Relaxed structures: Pm-3m KMgF3(110) on Pnma SrSnO3(001)

2 cells of KMgF3(110) on 1 of SrSnO3(001), with [1-10] along [100]; the film is strained by +2.4% and +2.3% in the plane and −1.3% along its normal. The learned potential PET-MAD placed the film on the substrate, for up to three pairs of terminations. DFT then relaxed up to 6 Å on each side of the interface, with the rest of the substrate held and the rest of the film rigid, and the same atoms of each slab alone.

The interface (42 F, 14 K, 14 Mg, 42 O, 14 Sn and 14 Sr atoms), relaxed in r2SCAN+rVV10:
140
Lattice="5.7189 0 0 0 8.081 0 0 0 51.84" pbc="T T F"
O 1.72 4.113 6.542
O 1.72 8.008 6.543
O 5.391 2.02 7.12
Sr 2.829 2.022 7.259
Sr 2.865 6.062 7.462
Sn 0.104 0.051 7.627
Sn 0.104 3.989 7.626
O 5.427 6.061 7.718
O 4.044 0.218 8.68
O 4.045 3.822 8.681
O 1.123 0.256 9.349
O 1.123 3.783 9.348
O 2.738 6.06 9.994
Sn 2.858 -0.001 10.389
Sr 5.521 2.021 10.442
Sn 2.857 4.04 10.388
Sr 0.133 6.061 10.439
O 2.976 2.02 10.776
O 4.475 4.323 11.646
O 4.475 7.799 11.646
O 1.615 4.323 12.021
O 1.615 7.799 12.021
O 0.071 2.02 12.883
Sr 3.007 6.061 13.234
Sn 0 0 13.263
Sr 2.712 2.02 13.293
Sn 0 4.04 13.263
O 5.648 6.061 13.644
O 4.103 0.282 14.505
O 4.103 3.758 14.505
O 1.244 0.282 14.88
O 1.244 3.758 14.88
O 2.789 6.061 15.742
Sn 2.859 0 16.122
Sr 5.571 2.02 16.093
Sn 2.859 4.04 16.122
Sr 0.148 6.061 16.152
O 2.93 2.02 16.503
O 4.475 4.323 17.365
O 4.475 7.799 17.365
O 1.615 4.323 17.739
O 1.615 7.799 17.739
O 0.071 2.02 18.601
Sn 0 0 18.982
Sr 2.712 2.02 19.011
Sn 0 4.04 18.982
Sr 3.007 6.061 18.953
O 5.648 6.061 19.362
O 4.103 0.282 20.224
O 4.103 3.758 20.224
O 1.246 0.292 20.6
O 1.246 3.749 20.6
O 2.756 6.061 21.468
Sn 2.862 0.007 21.84
Sr 5.583 2.021 21.82
Sn 2.862 4.034 21.84
Sr 0.171 6.061 21.857
O 2.979 2.021 22.235
O 4.514 4.314 23.009
O 4.514 7.809 23.009
O 1.661 4.252 23.491
O 1.661 7.871 23.491
O 0.145 2.021 24.416
Sn 5.687 4.063 24.645
Sn 5.687 8.06 24.644
Sr 2.82 2.021 24.777
Sr 2.951 6.061 24.774
O 0.164 6.061 24.953
O 4.154 0.107 25.901
O 4.153 3.936 25.9
F 1.42 0.173 26.225
F 1.42 3.869 26.225
F 2.865 6.062 27.399
Mg 2.988 0.021 27.515
Mg 2.988 4.021 27.514
F 2.897 2.021 27.601
K 5.713 2.021 27.555
K 0.064 6.063 27.593
F 1.56 4.08 28.935
F 4.406 4.077 28.902
F 1.559 8.043 28.934
F 4.406 8.046 28.902
F 0.101 2.021 30.286
K 2.952 2.021 30.311
Mg 0.115 4.045 30.303
F 0.102 6.061 30.335
K 2.961 6.061 30.302
Mg 0.115 8.078 30.303
F 1.536 0.008 31.694
F 4.393 0.007 31.679
F 1.536 4.033 31.694
F 4.393 4.034 31.679
Mg 2.97 0 33.074
K 0.111 2.021 33.074
F 2.97 2.021 33.074
Mg 2.97 4.041 33.074
K 0.111 6.061 33.074
F 2.97 6.061 33.074
F 1.54 0 34.452
F 4.4 0 34.452
F 1.54 4.041 34.452
F 4.4 4.041 34.452
Mg 0.111 0 35.831
F 0.111 2.021 35.831
K 2.97 2.021 35.831
Mg 0.111 4.041 35.831
F 0.111 6.061 35.831
K 2.97 6.061 35.831
F 1.54 0 37.209
F 4.4 0 37.209
F 1.54 4.041 37.209
F 4.4 4.041 37.209
Mg 2.97 0 38.587
K 0.111 2.021 38.587
F 2.97 2.021 38.587
Mg 2.97 4.041 38.587
K 0.111 6.061 38.587
F 2.97 6.061 38.587
F 1.54 0 39.965
F 4.4 0 39.965
F 1.54 4.041 39.965
F 4.4 4.041 39.965
K 3.012 2.02 41.33
K 3.012 6.06 41.33
Mg 0.122 0.001 41.365
F 0.1 2.021 41.361
Mg 0.122 4.042 41.365
F 0.1 6.061 41.361
F 1.651 0 42.595
F 1.651 4.041 42.595
F 4.546 0.001 42.902
F 4.546 4.042 42.902
Mg 2.923 0.001 44.03
Mg 2.923 4.042 44.03
F 3.184 2.022 44.117
F 3.184 6.063 44.117
K 0.288 2.024 44.306
K 0.288 6.064 44.306
F 1.559 0.002 45.306
F 1.559 4.043 45.306

The strained slab of Pm-3m KMgF3(110) alone (42 F, 14 K and 14 Mg atoms), relaxed in r2SCAN+rVV10:
70
Lattice="5.7189 0 0 0 8.081 0 0 0 32" pbc="T T F"
F 1.55 0.006 6.55
F 1.552 4.038 6.553
K 0.288 2.022 7.511
K 0.276 6.059 7.454
F 3.184 2.02 7.737
F 3.178 6.06 7.723
Mg 2.928 0.001 7.807
Mg 2.932 4.04 7.809
F 4.581 4.042 8.894
F 4.572 8.075 8.899
F 1.685 0.008 9.266
F 1.695 4.039 9.273
F 0.107 2.02 10.464
K 2.994 2.018 10.516
Mg 0.129 4.04 10.458
F 0.109 6.062 10.469
K 3.005 6.062 10.51
Mg 0.126 8.079 10.457
F 4.364 0.004 11.803
F 4.362 4.04 11.801
F 1.497 4.04 11.918
F 1.501 8.08 11.915
K 0.114 2.019 13.247
F 2.974 2.019 13.247
Mg 2.974 4.04 13.247
K 0.114 6.06 13.247
F 2.974 6.06 13.247
Mg 2.974 8.08 13.247
F 1.544 4.04 14.626
F 4.404 4.04 14.626
F 1.544 8.08 14.626
F 4.404 8.08 14.626
F 0.114 2.019 16.004
K 2.974 2.019 16.004
Mg 0.114 4.04 16.004
F 0.114 6.06 16.004
K 2.974 6.06 16.004
Mg 0.114 8.08 16.004
F 1.544 4.04 17.382
F 4.404 4.04 17.382
F 1.544 8.08 17.382
F 4.404 8.08 17.382
K 0.114 2.019 18.76
F 2.974 2.019 18.76
Mg 2.974 4.04 18.76
K 0.114 6.06 18.76
F 2.974 6.06 18.76
Mg 2.974 8.08 18.76
F 1.544 4.04 20.139
F 4.404 4.04 20.139
F 1.544 8.08 20.139
F 4.404 8.08 20.139
Mg 0.126 0 21.538
F 0.103 2.02 21.534
K 3.015 2.019 21.503
Mg 0.126 4.04 21.538
F 0.103 6.06 21.534
K 3.015 6.059 21.503
F 1.654 -0.001 22.769
F 1.654 4.04 22.769
F 4.55 0 23.075
F 4.55 4.041 23.075
Mg 2.927 0 24.203
Mg 2.927 4.041 24.203
F 3.188 2.021 24.29
F 3.188 6.062 24.29
K 0.292 2.023 24.479
K 0.292 6.063 24.479
F 1.563 0.001 25.479
F 1.563 4.042 25.479

The interface (42 F, 14 K, 14 Mg, 42 O, 14 Sn and 14 Sr atoms), relaxed in r2SCAN+rVV10:
140
Lattice="5.7189 0 0 0 8.081 0 0 0 53.76" pbc="T T F"
O 3.877 4.15 7.414
O 1.741 7.946 7.516
O 0.167 2.074 8.179
Sr 2.769 2.086 8.312
Sr 2.857 6.077 8.507
Sn 0.165 0.056 8.643
Sn 5.439 4.011 8.604
O 5.6 6.061 8.85
O 4.072 0.272 9.624
O 1.373 3.887 9.914
O 4.222 3.526 10.089
O 1.148 0.187 10.386
O 2.856 6.059 11.034
Sn 2.881 0.006 11.418
Sn 2.849 4.03 11.431
Sr 5.653 2.052 11.451
Sr 0.142 6.07 11.459
O 2.812 2.007 11.843
O 4.475 4.323 12.678
O 4.475 7.799 12.678
O 1.615 4.323 13.053
O 1.615 7.799 13.053
O 0.071 2.02 13.914
Sn 0 0 14.295
Sr 2.712 2.02 14.324
Sn 0 4.04 14.295
Sr 3.007 6.061 14.265
O 5.648 6.061 14.675
O 4.103 0.282 15.537
O 4.103 3.758 15.537
O 1.244 0.282 15.912
O 1.244 3.758 15.912
O 2.789 6.061 16.773
Sr 5.571 2.02 17.125
Sn 2.859 0 17.154
Sn 2.859 4.04 17.154
Sr 0.148 6.061 17.183
O 2.93 2.02 17.534
O 4.475 4.323 18.396
O 4.475 7.799 18.396
O 1.615 4.323 18.771
O 1.615 7.799 18.771
O 0.071 2.02 19.632
Sn 0 0 20.013
Sr 2.712 2.02 20.042
Sn 0 4.04 20.013
Sr 3.007 6.061 19.984
O 5.648 6.061 20.393
O 4.103 0.282 21.255
O 4.103 3.758 21.255
O 1.231 0.269 21.644
O 1.25 3.743 21.603
O 2.839 6.062 22.478
Sr 5.571 2.01 22.849
Sn 2.864 4.037 22.854
Sr 0.114 6.041 22.899
Sn 2.844 8.079 22.872
O 2.896 2.02 23.267
O 4.509 7.86 24.019
O 4.41 4.238 24.228
O 1.569 4.417 24.339
O 1.638 7.81 24.549
O 0.105 2.016 25.427
Sn 0.128 4.06 25.692
Sn 5.644 8.056 25.68
Sr 2.791 2.003 25.807
Sr 2.944 6.027 25.818
O 5.595 6.051 26
O 4.11 0.167 26.932
O 1.514 3.913 27.094
F 4.231 3.85 27.104
F 1.38 0.11 27.265
F 2.917 6.049 28.443
Mg 2.965 0.013 28.556
K 0.006 2.023 28.597
Mg 2.795 4.003 28.579
K 0.054 6.035 28.641
F 2.873 2.007 28.664
F 4.305 4.059 29.927
F 4.367 8.036 29.943
F 1.455 4.074 30.014
F 1.515 8.02 29.979
F 0.025 2.007 31.335
K 2.892 6.051 31.349
Mg 0.047 8.063 31.348
K 2.883 2.002 31.361
Mg 0.008 4.031 31.356
F 0.016 6.047 31.386
F 4.294 4.018 32.725
F 1.456 8.073 32.742
F 4.313 8.075 32.727
F 1.436 4.02 32.753
K 0.024 2.006 34.123
F 2.883 2.006 34.123
Mg 2.883 4.026 34.123
K 0.024 6.046 34.123
F 2.883 6.046 34.123
Mg 2.883 8.067 34.123
F 1.453 4.026 35.502
F 4.313 4.026 35.502
F 1.453 8.067 35.502
F 4.313 8.067 35.502
F 0.024 2.006 36.88
K 2.883 2.006 36.88
Mg 0.024 4.026 36.88
F 0.024 6.046 36.88
K 2.883 6.046 36.88
Mg 0.024 8.067 36.88
F 1.453 4.026 38.258
F 4.313 4.026 38.258
F 1.453 8.067 38.258
F 4.313 8.067 38.258
K 0.024 2.006 39.636
F 2.883 2.006 39.636
Mg 2.883 4.026 39.636
K 0.024 6.046 39.636
F 2.883 6.046 39.636
Mg 2.883 8.067 39.636
F 1.453 4.026 41.015
F 4.313 4.026 41.015
F 1.453 8.067 41.015
F 4.313 8.067 41.015
F 0.035 2.006 42.41
K 2.841 2.005 42.379
Mg 0.012 4.027 42.414
F 0.035 6.047 42.41
K 2.841 6.046 42.379
Mg 0.012 8.067 42.414
F 4.203 4.026 43.645
F 4.203 8.067 43.645
F 1.307 4.027 43.951
F 1.307 8.068 43.951
Mg 2.93 4.027 45.079
Mg 2.93 8.068 45.079
F 2.669 2.008 45.166
F 2.669 6.048 45.166
K 5.565 2.009 45.356
K 5.565 6.05 45.356
F 4.294 4.028 46.355
F 4.294 8.069 46.355
